Relaxed point defects in HfTiO4 (Pca21)

Each is one defect in a periodic cell, named by the atoms that it adds and removes. Nearby atoms may have rearranged, and its site needn't be the most stable one. Unless it was free, the lattice is the bulk crystal's, which may come from another functional.

One interstitial H atom (HHf16O64Ti16, charge -1), loosely relaxed in r2SCAN:
97
Lattice="-10.8248 0 0 -5.4124 9.5634 0 -5.4124 0 -10.0406" pbc="T T T"
O -12.443 2.289 -9.912
O -7.159 2.432 -9.908
O -15.29 7.108 -9.922
O -9.883 7.084 -9.897
H -13.708 3.995 -9.577
O -15.406 2.371 -9.476
O -9.929 2.424 -9.47
O -18.085 7.117 -9.506
O -12.688 7.102 -9.477
Ti -13.922 5.72 -9.048
Ti -16.651 3.601 -8.853
Ti -8.509 5.916 -8.857
Ti -11.205 3.597 -8.8
Hf -13.721 1.26 -8.601
Hf -8.318 1.28 -8.599
Hf -16.413 8.239 -8.594
Hf -11.048 8.246 -8.605
O -15.523 4.896 -8.101
O -7.433 4.608 -8.044
O -10.117 4.903 -8.022
O -12.742 4.675 -7.871
O -9.973 0.16 -7.688
O -4.571 0.159 -7.702
O -18.105 9.345 -7.716
O -12.698 9.358 -7.724
O -11.743 2.427 -7.356
O -6.358 2.432 -7.385
O -14.479 7.055 -7.407
O -9.064 7.089 -7.409
O -14.353 2.411 -6.998
O -8.949 2.407 -6.972
O -17.09 7.108 -6.991
O -11.672 7.143 -6.978
Ti -15.777 5.946 -6.381
Ti -10.437 5.919 -6.354
Ti -13.115 3.648 -6.33
Ti -7.705 3.641 -6.333
Hf -10.595 1.271 -6.059
Hf -5.189 1.283 -6.082
Hf -18.757 8.25 -6.088
Hf -13.349 8.256 -6.116
O -6.046 4.604 -5.555
O -11.471 4.613 -5.485
O -14.196 4.927 -5.482
O -8.766 4.947 -5.525
O -8.933 0.191 -5.177
O -3.532 0.178 -5.183
O -17.066 9.35 -5.202
O -11.651 9.37 -5.223
O -12.576 2.441 -4.852
O -7.181 2.461 -4.87
O -15.307 7.099 -4.88
O -9.877 7.118 -4.944
O -9.968 2.422 -4.453
O -4.574 2.427 -4.469
O -12.696 7.147 -4.484
O -7.277 7.14 -4.477
Ti -11.243 3.619 -3.825
Ti -5.84 3.653 -3.837
Ti -13.938 5.941 -3.829
Ti -8.541 5.936 -3.823
Hf -16.468 8.26 -3.561
Hf -11 8.291 -3.589
Hf -8.324 1.327 -3.535
Hf -2.933 1.29 -3.549
O -7.478 4.624 -3.052
O -10.205 4.974 -3.056
O -12.885 4.624 -2.994
O -4.768 4.943 -2.99
O -10.015 0.199 -2.693
O -4.639 0.267 -2.701
O -12.71 9.394 -2.685
O -7.316 9.355 -2.674
O -9.204 7.272 -2.509
O -11.799 2.44 -2.36
O -14.525 7.122 -2.371
O -6.403 2.497 -2.345
O -6.313 7.105 -1.961
O -11.737 7.164 -2.013
O -8.996 2.448 -1.907
O -3.579 2.435 -1.938
Ti -10.477 5.964 -1.376
Ti -13.137 3.627 -1.323
Ti -5.034 5.918 -1.315
Ti -7.74 3.655 -1.219
Hf -10.651 1.271 -1.059
Hf -13.328 8.267 -1.075
Hf -5.263 1.314 -1.031
Hf -7.977 8.201 -1.046
O -8.701 5.332 -0.91
O -11.446 4.604 -0.511
O -3.363 4.938 -0.505
O -6.082 4.614 -0.447
O -8.968 0.167 -0.181
O -3.556 0.175 -0.18
O -11.639 9.313 -0.191
O -6.273 9.339 -0.189

One interstitial H atom (HHf16O64Ti16, charge -3), loosely relaxed in r2SCAN:
97
Lattice="-10.8248 0 0 -5.4124 9.5634 0 -5.4124 0 -10.0406" pbc="T T T"
O -7.176 2.444 -9.892
O -12.632 2.461 -9.857
O -9.89 7.078 -9.888
O -15.267 7.213 -9.923
O -15.499 2.16 -9.488
O -10.001 2.411 -9.49
O -18.058 7.109 -9.482
H -14.786 4.101 -9.417
O -12.713 7.115 -9.449
Ti -14.189 5.732 -8.962
Ti -16.46 3.701 -8.942
Ti -11.305 3.621 -8.839
Ti -8.51 5.901 -8.849
Hf -13.798 1.22 -8.652
Hf -8.344 1.307 -8.613
Hf -11.109 8.199 -8.612
Hf -16.414 8.259 -8.533
O -7.419 4.618 -8.089
O -10.166 4.929 -8.057
O -12.874 4.596 -8.006
O -15.693 5.098 -7.87
O -4.587 0.101 -7.678
O -10.021 0.239 -7.709
O -18.133 9.361 -7.714
O -12.71 9.407 -7.699
O -6.289 2.514 -7.368
O -9.08 7.083 -7.417
O -14.577 7.209 -7.352
O -11.724 2.477 -7.335
O -14.374 2.401 -7.034
O -8.935 2.437 -6.982
O -11.703 7.122 -6.96
O -17.149 7.193 -6.924
Ti -13.141 3.649 -6.376
Ti -7.634 3.623 -6.39
Ti -10.428 5.89 -6.379
Ti -15.847 6.036 -6.243
Hf -10.607 1.318 -6.05
Hf -5.212 1.281 -6.098
Hf -13.336 8.265 -6.086
Hf -7.984 8.266 -6.098
O -8.757 4.954 -5.58
O -11.484 4.619 -5.505
O -6.07 4.649 -5.489
O -14.182 4.976 -5.497
O -8.918 0.23 -5.214
O -3.53 0.202 -5.175
O -17.084 9.396 -5.197
O -11.635 9.358 -5.2
O -9.858 7.12 -4.956
O -12.57 2.443 -4.885
O -7.136 2.424 -4.905
O -15.263 7.181 -4.794
O -9.952 2.438 -4.455
O -4.545 2.429 -4.499
O -12.667 7.148 -4.46
O -7.285 7.155 -4.486
Ti -8.551 5.914 -3.868
Ti -11.245 3.639 -3.826
Ti -5.806 3.646 -3.843
Ti -13.901 5.923 -3.806
Hf -8.301 1.323 -3.557
Hf -2.896 1.309 -3.555
Hf -10.976 8.245 -3.566
Hf -16.522 8.288 -3.567
O -7.457 4.567 -3.144
O -10.167 4.957 -3.09
O -12.87 4.605 -3.004
O -4.741 4.949 -3.017
O -9.985 0.172 -2.743
O -4.603 0.234 -2.709
O -12.686 9.389 -2.691
O -7.304 9.37 -2.65
O -9.154 7.227 -2.5
O -11.82 2.398 -2.401
O -6.383 2.451 -2.366
O -14.452 7.073 -2.316
O -3.58 2.429 -1.967
O -6.292 7.105 -1.97
O -11.679 7.167 -1.976
O -8.999 2.434 -1.941
Ti -13.122 3.607 -1.276
Ti -7.699 3.671 -1.348
Ti -10.349 5.933 -1.31
Ti -5.005 5.927 -1.311
Hf -10.673 1.216 -1.115
Hf -5.212 1.286 -1.067
Hf -13.257 8.232 -1.081
Hf -7.97 8.161 -1.002
O -8.562 5.273 -0.907
O -11.449 4.534 -0.624
O -6.044 4.581 -0.538
O -3.356 4.935 -0.502
O -8.958 0.117 -0.236
O -3.528 0.2 -0.199
O -6.274 9.307 -0.201
O -11.647 9.382 -0.142

One interstitial H atom (HHf16O64Ti16, charge -2, atomic moments summing to 0.9 μB), loosely relaxed in r2SCAN:
97
Lattice="-10.8248 0 0 -5.4124 9.5634 0 -5.4124 0 -10.0406" pbc="T T T"
O -12.649 2.479 -9.86
O -7.177 2.463 -9.883
O -9.903 7.062 -9.884
O -15.293 7.169 -9.931
O -15.496 2.164 -9.487
O -10.008 2.404 -9.496
O -18.073 7.12 -9.489
H -14.829 4.116 -9.379
O -12.727 7.117 -9.446
Ti -16.465 3.684 -8.909
Ti -14.164 5.75 -8.927
Ti -8.508 5.903 -8.855
Ti -11.282 3.618 -8.837
Hf -13.794 1.221 -8.652
Hf -8.343 1.294 -8.625
Hf -11.102 8.205 -8.613
Hf -16.421 8.257 -8.551
O -7.429 4.62 -8.073
O -12.882 4.6 -8.01
O -10.166 4.921 -8.046
O -15.709 5.099 -7.866
O -4.582 0.103 -7.675
O -10.015 0.226 -7.716
O -18.125 9.365 -7.716
O -12.705 9.405 -7.7
O -6.279 2.52 -7.363
O -9.075 7.077 -7.414
O -14.567 7.184 -7.36
O -11.726 2.485 -7.339
O -14.37 2.406 -7.034
O -8.93 2.428 -6.992
O -11.7 7.122 -6.964
O -17.142 7.194 -6.932
Ti -7.647 3.622 -6.392
Ti -13.147 3.653 -6.368
Ti -10.424 5.902 -6.376
Ti -15.862 6.041 -6.238
Hf -10.605 1.307 -6.065
Hf -5.208 1.281 -6.096
Hf -13.338 8.263 -6.094
Hf -7.98 8.274 -6.105
O -8.761 4.947 -5.568
O -11.486 4.625 -5.513
O -6.075 4.654 -5.486
O -14.189 4.972 -5.492
O -8.924 0.224 -5.22
O -3.534 0.203 -5.174
O -17.089 9.401 -5.194
O -11.641 9.36 -5.206
O -9.856 7.123 -4.954
O -7.138 2.431 -4.903
O -12.579 2.459 -4.881
O -15.266 7.178 -4.799
O -9.959 2.437 -4.465
O -4.543 2.431 -4.495
O -12.669 7.148 -4.463
O -7.281 7.154 -4.493
Ti -5.799 3.645 -3.852
Ti -8.535 5.911 -3.879
Ti -11.243 3.638 -3.84
Ti -13.897 5.929 -3.806
Hf -8.304 1.314 -3.572
Hf -2.891 1.305 -3.556
Hf -16.517 8.292 -3.566
Hf -10.978 8.256 -3.582
O -7.454 4.582 -3.128
O -10.164 4.957 -3.088
O -12.857 4.619 -2.997
O -4.741 4.941 -3.012
O -9.977 0.17 -2.741
O -4.594 0.235 -2.716
O -12.676 9.394 -2.693
O -7.297 9.373 -2.649
O -9.142 7.217 -2.496
O -11.805 2.416 -2.393
O -6.375 2.459 -2.369
O -14.453 7.071 -2.317
O -3.566 2.434 -1.959
O -6.289 7.103 -1.97
O -11.674 7.164 -1.99
O -8.99 2.429 -1.949
Ti -7.697 3.658 -1.357
Ti -10.365 5.94 -1.353
Ti -13.113 3.61 -1.286
Ti -5.007 5.919 -1.314
Hf -10.668 1.213 -1.115
Hf -5.212 1.28 -1.078
Hf -13.265 8.241 -1.088
Hf -7.96 8.161 -1.009
O -8.581 5.232 -0.87
O -11.429 4.566 -0.569
O -6.045 4.584 -0.522
O -3.349 4.926 -0.503
O -8.965 0.113 -0.232
O -3.54 0.183 -0.202
O -6.28 9.313 -0.196
O -11.654 9.385 -0.151

One interstitial H atom (HHf32O128Ti32, charge +1), loosely relaxed in r2SCAN:
193
Lattice="0 9.5634 -10.0406 0 -9.5634 -10.0406 -10.8248 9.5634 0" pbc="T T T"
Hf -2.898 1.298 -18.631
O -4.751 4.943 -18.068
O -9.98 9.746 -17.754
O -1.849 -0.179 -17.74
O -0.953 2.455 -17.438
O -9.055 7.108 -17.431
O -3.561 2.423 -17.024
O -6.259 7.15 -17.028
Ti -7.714 3.627 -16.382
Ti -2.312 3.639 -16.393
Ti -10.416 5.931 -16.383
Ti -5.014 5.932 -16.381
Hf -2.463 -1.272 -16.104
Hf -5.208 1.283 -16.123
Hf -7.909 8.276 -16.131
Hf -10.634 10.848 -16.137
O -6.069 4.621 -15.556
O -0.661 4.627 -15.566
O -8.772 4.936 -15.557
O -3.366 4.942 -15.56
O -8.953 9.763 -15.255
O -0.823 -0.196 -15.228
O -3.531 0.197 -15.241
O -6.252 9.394 -15.234
O -7.156 2.441 -14.925
O -1.75 2.453 -14.93
O -9.86 7.11 -14.926
O -4.458 7.113 -14.924
O -1.827 -2.44 -14.513
O -4.556 2.419 -14.514
O -7.259 7.145 -14.519
O -9.975 11.987 -14.533
Ti -5.805 3.629 -13.873
Ti -0.411 3.626 -13.896
Ti -8.507 5.931 -13.881
Ti -3.103 5.933 -13.879
Hf -0.183 -1.313 -13.6
Hf -8.314 1.284 -13.621
Hf -2.9 1.291 -13.619
Hf -5.609 8.28 -13.622
Hf -8.324 10.855 -13.637
O -2.046 4.618 -13.059
O -4.753 4.942 -13.05
O -7.455 4.622 -13.047
O -10.159 4.938 -13.05
O -10.179 14.496 -13.033
O -7.277 -0.216 -12.75
O -1.861 -0.196 -12.735
O -4.568 0.182 -12.728
O -7.28 9.384 -12.738
O -9.978 9.753 -12.732
O -4.566 9.761 -12.729
O -3.667 -2.452 -12.427
O -6.364 2.447 -12.409
O -0.951 2.448 -12.425
O -9.081 7.115 -12.422
O -3.66 7.114 -12.416
O -6.35 12.016 -12.394
O -0.854 -2.432 -11.997
O -8.965 2.417 -12.007
O -3.557 2.419 -12.007
O -6.265 7.149 -12.011
O -0.855 7.145 -12.015
O -8.962 11.986 -12.017
Ti -2.305 -5.925 -11.367
Ti -5.012 -3.639 -11.355
Ti -7.719 3.631 -11.369
Ti -2.293 3.615 -11.383
Ti -10.42 5.923 -11.362
Ti -5.021 5.937 -11.374
Ti -7.737 13.205 -11.343
Ti -10.448 15.504 -11.339
Hf -7.904 -1.303 -11.113
Hf -2.507 -1.296 -11.116
Hf -10.635 1.295 -11.124
Hf -5.205 1.296 -11.106
Hf -7.927 8.276 -11.128
Hf -2.504 8.277 -11.118
Hf -10.617 10.858 -11.112
Hf -5.188 10.857 -11.095
O -3.358 4.935 -10.567
O -0.659 -4.942 -10.541
O -3.363 -4.62 -10.543
O -6.069 4.629 -10.538
O -0.664 4.627 -10.532
O -8.775 4.936 -10.541
O -6.072 14.184 -10.537
O -8.785 14.507 -10.533
O -6.257 -0.183 -10.223
O -0.843 -0.184 -10.226
O -8.966 0.173 -10.234
O -3.546 0.186 -10.223
O -6.266 9.393 -10.231
O -0.844 9.38 -10.222
O -8.962 9.748 -10.22
O -3.551 9.745 -10.208
O -1.758 -7.109 -9.908
O -4.457 -2.453 -9.907
O -7.162 2.459 -9.885
O -1.74 2.451 -9.91
O -9.873 7.103 -9.896
O -4.451 7.102 -9.899
O -7.166 12.023 -9.897
O -9.867 16.672 -9.899
O -7.259 -2.424 -9.496
O -1.856 -2.419 -9.498
O -9.979 2.415 -9.508
O -4.559 2.426 -9.493
O -1.831 7.132 -9.521
O -7.267 7.151 -9.508
O -9.958 11.989 -9.505
O -4.55 11.991 -9.491
Ti -0.398 -5.932 -8.859
Ti -3.1 -3.629 -8.854
Ti -5.81 3.638 -8.858
Ti -0.38 3.628 -8.85
Ti -8.508 5.935 -8.862
Ti -3.059 5.895 -8.926
Ti -5.806 13.197 -8.844
Ti -8.506 15.493 -8.843
Hf -5.607 -1.294 -8.603
Hf -0.206 -1.287 -8.611
Hf -8.337 1.267 -8.634
Hf -2.895 1.291 -8.612
Hf -5.619 8.299 -8.638
Hf -0.197 8.274 -8.605
Hf -8.314 10.853 -8.599
O -2.044 -4.94 -8.033
O -7.449 4.634 -8.022
O -2.031 4.619 -8.036
O -10.157 4.932 -8.031
O -4.713 4.937 -8.048
O -7.451 14.186 -8.023
O -10.154 14.503 -8.028
O -7.265 -0.165 -7.706
O -1.861 -0.186 -7.711
O -4.563 0.187 -7.717
O -7.275 9.368 -7.705
O -9.979 9.746 -7.716
O -4.565 9.743 -7.707
O -3.654 -2.454 -7.393
O -0.934 2.454 -7.393
O -9.035 7.088 -7.374
O -3.571 7.104 -7.412
O -6.356 12.012 -7.39
O -6.322 2.517 -7.342
O -0.837 -2.421 -6.991
O -8.974 2.416 -7.009
O -3.536 2.415 -6.993
O -6.199 7.146 -7.004
O -0.833 7.146 -6.991
O -8.963 11.982 -6.99
Ti -4.835 6.019 -6.453
Ti -7.761 3.616 -6.37
Ti -10.418 5.927 -6.354
Ti -2.289 3.618 -6.349
Hf -2.5 -1.293 -6.093
Hf -5.193 1.282 -6.103
Hf -7.887 8.259 -6.083
Hf -10.608 10.849 -6.094
O -0.653 4.622 -5.522
O -8.788 4.915 -5.501
O -3.369 4.928 -5.527
O -6.122 4.819 -5.441
O -0.834 -0.188 -5.204
O -3.538 0.191 -5.195
O -6.236 9.345 -5.193
O -8.943 9.732 -5.204
H -6.597 5.632 -5.076
O -7.161 2.51 -4.872
O -1.749 2.455 -4.884
O -9.869 7.097 -4.872
O -4.414 7.134 -4.905
O -1.852 -2.422 -4.48
O -4.562 2.447 -4.5
O -7.23 7.025 -4.513
O -9.962 11.979 -4.48
Ti -5.802 3.59 -3.759
Ti -0.384 3.632 -3.84
Ti -8.594 5.901 -3.787
Ti -3.094 5.927 -3.836
Hf -0.199 -1.288 -3.589
Hf -2.897 1.297 -3.578
Hf -5.587 8.257 -3.566
O -7.468 4.621 -2.999
O -2.042 4.624 -3.013
O -4.753 4.941 -3.009
O -1.862 -0.179 -2.688
O -9.984 9.753 -2.698
O -0.955 2.457 -2.38
O -9.076 7.112 -2.368
O -3.562 2.435 -1.977
O -6.263 7.131 -1.967
